Relaxed structures: Fm-3m K2PdCl6(111) on R-3m La2GeI2(0001)

3 cells of K2PdCl6(111) on 7 of La2GeI2(0001), with [1-21] along [41-50]; the film is strained by +0.5% and +0.5% in the plane and −0.2% along its normal. The learned potential PET-MAD placed the film on the substrate, for up to three pairs of terminations. DFT then relaxed up to 6 Å on each side of the interface, with the rest of the substrate held and the rest of the film rigid, and the same atoms of each slab alone.

The interface (72 Cl, 21 Ge, 42 I, 24 K, 42 La and 12 Pd atoms), relaxed in r2SCAN+rVV10:
213
Lattice="-2.2386 11.6319 0 -8.9543 -7.7546 0 0 0 67.2" pbc="T T F"
I -6.717 -3.871 7.697
I -8.955 0.007 7.697
I -4.478 0.007 7.697
I -0.001 0.007 7.697
I -6.717 3.884 7.697
I -2.24 3.884 7.697
I -4.478 7.761 7.697
La -8.956 -2.584 9.772
La -4.479 -2.584 9.772
La -6.717 1.294 9.772
La -2.24 1.294 9.772
La -8.956 5.171 9.772
La -4.479 5.171 9.772
La -2.24 9.048 9.772
Ge -8.956 -5.167 11.442
Ge -6.717 -1.289 11.442
Ge -2.24 -1.289 11.442
Ge -8.956 2.588 11.442
Ge -4.479 2.588 11.442
Ge -6.717 6.465 11.442
Ge -2.24 6.465 11.442
La -6.716 -3.877 13.131
La -8.954 0 13.131
La -4.477 0 13.131
La 0 0 13.131
La -6.716 3.877 13.131
La -2.239 3.877 13.131
La -4.477 7.755 13.131
I -8.954 -2.585 15.193
I -4.477 -2.585 15.193
I -6.716 1.292 15.193
I -2.239 1.292 15.193
I -8.954 5.17 15.193
I -4.477 5.17 15.193
I -2.239 9.047 15.193
I -8.954 -5.17 18.534
I -6.716 -1.292 18.534
I -2.239 -1.292 18.534
I -8.954 2.585 18.534
I -4.477 2.585 18.534
I -6.716 6.462 18.534
I -2.239 6.462 18.534
La -6.716 -3.877 20.596
La -8.954 0 20.596
La -4.477 0 20.596
La 0 0 20.596
La -6.716 3.877 20.596
La -2.239 3.877 20.596
La -4.477 7.755 20.596
Ge -8.954 -2.585 22.271
Ge -4.477 -2.585 22.271
Ge -6.716 1.292 22.271
Ge -2.239 1.292 22.271
Ge -8.954 5.17 22.271
Ge -4.477 5.17 22.271
Ge -2.239 9.047 22.271
La -8.954 -5.17 23.946
La -6.716 -1.292 23.946
La -2.239 -1.292 23.946
La -8.954 2.585 23.946
La -4.477 2.585 23.946
La -6.716 6.462 23.946
La -2.239 6.462 23.946
I -6.716 -3.877 26.008
I -8.954 0 26.008
I -4.477 0 26.008
I 0 0 26.008
I -6.716 3.877 26.008
I -2.239 3.877 26.008
I -4.477 7.755 26.008
I -8.954 -2.585 29.349
I -4.477 -2.585 29.349
I -6.716 1.292 29.349
I -2.239 1.292 29.349
I -8.954 5.17 29.349
I -4.477 5.17 29.349
I -2.239 9.047 29.349
La -8.954 -5.17 31.411
La -6.716 -1.292 31.411
La -2.239 -1.292 31.411
La -8.954 2.585 31.411
La -4.477 2.585 31.411
La -6.716 6.462 31.411
La -2.239 6.462 31.411
Ge -6.714 -3.88 33.088
Ge -8.946 -0.003 33.085
Ge -4.481 0.005 33.097
Ge -0.001 0.004 33.084
Ge -6.72 3.872 33.096
Ge -2.24 3.874 33.083
Ge -4.481 7.754 33.076
La -8.955 -2.59 34.78
La -4.472 -2.581 34.778
La -6.721 1.292 34.79
La -2.237 1.295 34.782
La -8.961 5.169 34.79
La -4.473 5.174 34.776
La -2.238 9.038 34.766
I -8.976 -5.167 36.825
I -6.718 -1.305 36.831
I -2.214 -1.289 36.786
I -8.98 2.57 36.814
I -4.484 2.591 36.841
I -6.712 6.474 36.781
I -2.223 6.456 36.771
Cl -9.018 -0.261 40.043
Cl -1.144 4.36 40.036
Cl -7.648 -6.142 40.064
Cl -3.396 -2.186 40.114
Cl -5.507 0.354 40.069
Cl -2.239 0.954 40.054
Cl -7.67 3.022 40.206
Cl -3.336 6.886 40.201
Cl -6.647 6.177 40.291
K -6.663 -2.89 40.352
K -4.442 3.664 40.434
K -2.204 10.067 40.351
Pd -3.704 -0.272 41.402
Pd -1.461 6.221 41.414
Pd -8.147 4.893 41.505
Cl -8.594 -2.174 42.722
Cl -6.366 -4.888 42.843
Cl -5.137 -1.475 42.792
Cl -1.921 -0.898 42.773
Cl -4.032 1.595 42.763
Cl -9.627 3.636 42.791
Cl -2.836 4.967 42.82
Cl -1.765 8.052 42.821
K -7.416 1.023 42.883
K -0.716 2.306 42.863
Cl -6.41 4.298 42.937
K -5.188 7.511 42.936
K -3.695 -0.264 45.627
K -8.172 4.905 45.627
K -1.457 6.198 45.627
Cl -8.232 -4.186 45.674
Cl -4.743 -3.52 45.672
Cl -7.067 -0.835 45.669
Cl -0.351 0.457 45.669
Cl -9.22 1.65 45.672
Cl -5.993 2.276 45.674
Cl -2.504 2.943 45.672
Cl -4.829 5.627 45.669
Cl -3.755 8.738 45.674
Pd -7.426 1.028 47.011
Pd -0.71 2.321 47.011
Pd -5.188 7.491 47.011
Cl -7.866 -6.048 48.346
Cl -8.862 -0.22 48.345
Cl -5.627 0.415 48.346
Cl -2.147 1.072 48.345
Cl -6.624 6.242 48.345
Cl -3.389 6.877 48.346
K -6.679 -2.847 48.392
Cl -3.309 -2.28 48.355
Cl -7.786 2.89 48.355
K -4.44 3.615 48.392
Cl -1.07 4.183 48.355
K -2.202 10.078 48.392
Cl -6.321 -4.712 51.212
Cl -8.473 -2.227 51.214
Cl -5.247 -1.602 51.217
Cl -1.758 -0.935 51.214
K -7.426 1.028 51.17
Cl -4.082 1.75 51.212
K -0.71 2.321 51.17
Cl -9.724 3.568 51.217
Cl -6.235 4.235 51.214
Cl -3.008 4.861 51.217
K -5.188 7.49 51.17
Cl -1.844 8.212 51.212
Pd -6.68 -2.849 52.553
Pd -4.441 3.613 52.553
Pd -2.203 10.076 52.553
Cl -8.116 -4.098 53.888
Cl -4.881 -3.463 53.888
Cl -7.04 -0.987 53.898
K -3.694 -0.262 53.935
Cl -0.324 0.305 53.898
Cl -9.358 1.707 53.888
Cl -5.877 2.364 53.888
Cl -2.643 2.999 53.888
K -8.171 4.908 53.935
Cl -4.801 5.475 53.898
K -1.455 6.2 53.935
Cl -3.639 8.827 53.888
K -6.676 -2.852 56.71
K -4.438 3.611 56.71
K -2.199 10.073 56.71
Cl -7.716 -6.122 56.787
Cl -3.322 -2.112 56.778
Cl -8.994 -0.313 56.788
Cl -5.478 0.34 56.787
Cl -2.279 0.98 56.788
Cl -7.799 3.058 56.778
Cl -1.084 4.35 56.778
Cl -6.756 6.15 56.788
Cl -3.239 6.803 56.787
Pd -3.694 -0.268 58.151
Pd -8.171 4.902 58.151
Pd -1.455 6.194 58.151
K -7.423 1.024 59.259
K -0.708 2.316 59.259
K -5.185 7.486 59.259
Cl -6.304 -4.859 59.478
Cl -8.604 -2.172 59.474
Cl -5.131 -1.528 59.468
Cl -1.889 -0.88 59.474
Cl -4.066 1.603 59.478
Cl -9.608 3.642 59.468
Cl -6.366 4.29 59.474
Cl -2.893 4.934 59.468
Cl -1.827 8.065 59.478

The strained slab of Fm-3m K2PdCl6(111) alone (72 Cl, 24 K and 12 Pd atoms), relaxed in r2SCAN+rVV10:
108
Lattice="-2.2386 11.6319 0 -8.9543 -7.7546 0 0 0 33.6" pbc="T T F"
Cl -7.74 -6.105 7.111
Cl -3.337 -2.136 7.103
Cl -8.972 -0.303 7.112
Cl -5.502 0.357 7.111
Cl -2.256 0.989 7.112
Cl -7.814 3.034 7.103
Cl -1.099 4.326 7.103
Cl -6.733 6.159 7.112
Cl -3.263 6.819 7.111
K -6.681 -2.853 7.321
K -4.442 3.609 7.321
K -2.204 10.071 7.321
Pd -3.696 -0.267 8.431
Pd -8.173 4.903 8.431
Pd -1.457 6.195 8.431
Cl -6.294 -4.882 9.8
Cl -8.633 -2.179 9.799
Cl -5.12 -1.503 9.794
Cl -1.917 -0.886 9.799
Cl -4.055 1.581 9.8
Cl -9.597 3.667 9.794
Cl -6.394 4.283 9.799
Cl -2.881 4.959 9.794
Cl -1.817 8.043 9.8
K -7.431 1.024 9.872
K -0.715 2.316 9.872
K -5.193 7.486 9.872
K -3.704 -0.266 12.646
K -8.181 4.903 12.646
K -1.465 6.196 12.646
Cl -8.241 -4.188 12.693
Cl -4.751 -3.522 12.691
Cl -7.076 -0.837 12.688
Cl -0.36 0.456 12.688
Cl -9.228 1.648 12.691
Cl -6.002 2.274 12.693
Cl -2.513 2.941 12.691
Cl -4.837 5.625 12.688
Cl -3.763 8.736 12.693
Pd -7.435 1.026 14.029
Pd -0.719 2.319 14.029
Pd -5.196 7.489 14.029
Cl -7.875 -6.05 15.364
K -6.688 -2.849 15.411
Cl -3.318 -2.282 15.374
Cl -8.871 -0.222 15.364
Cl -5.636 0.412 15.364
Cl -2.155 1.07 15.364
Cl -7.795 2.888 15.374
K -4.449 3.613 15.411
Cl -1.079 4.181 15.374
Cl -6.632 6.24 15.364
Cl -3.398 6.875 15.364
K -2.21 10.075 15.411
Cl -6.33 -4.714 18.23
Cl -8.482 -2.229 18.233
Cl -5.256 -1.604 18.235
Cl -1.767 -0.937 18.233
K -7.435 1.026 18.188
Cl -4.091 1.748 18.23
K -0.719 2.319 18.188
Cl -9.733 3.566 18.235
Cl -6.244 4.233 18.233
Cl -3.017 4.859 18.235
K -5.196 7.488 18.188
Cl -1.853 8.21 18.23
Pd -6.689 -2.851 19.572
Pd -4.45 3.611 19.572
Pd -2.212 10.074 19.572
Cl -8.125 -4.1 20.906
Cl -4.89 -3.465 20.907
Cl -7.049 -0.989 20.916
Cl -0.333 0.303 20.916
Cl -9.367 1.705 20.907
Cl -5.886 2.362 20.906
Cl -2.651 2.997 20.907
Cl -4.81 5.473 20.916
Cl -3.648 8.825 20.906
K -3.703 -0.264 20.953
K -8.18 4.906 20.953
K -1.464 6.198 20.953
K -6.685 -2.854 23.729
K -4.447 3.609 23.729
K -2.208 10.071 23.729
Cl -7.725 -6.124 23.805
Cl -3.331 -2.114 23.797
Cl -9.003 -0.314 23.807
Cl -5.487 0.338 23.805
Cl -2.287 0.978 23.807
Cl -7.808 3.056 23.797
Cl -1.092 4.348 23.797
Cl -6.764 6.148 23.807
Cl -3.248 6.801 23.805
Pd -3.702 -0.27 25.17
Pd -8.18 4.9 25.17
Pd -1.464 6.192 25.17
K -7.432 1.022 26.277
K -0.717 2.314 26.277
K -5.194 7.484 26.277
Cl -6.313 -4.861 26.497
Cl -8.613 -2.174 26.492
Cl -5.14 -1.53 26.487
Cl -1.897 -0.882 26.492
Cl -4.074 1.601 26.497
Cl -9.617 3.64 26.487
Cl -6.375 4.288 26.492
Cl -2.901 4.932 26.487
Cl -1.836 8.063 26.497
